Relaxed crystal structures

Nb (Im-3m), relaxed in PBEsol:
{"group": "Im-3m", "cell": {"a": 3.271}, "sites": [["Nb", "2a", 0, 0, 0]]}
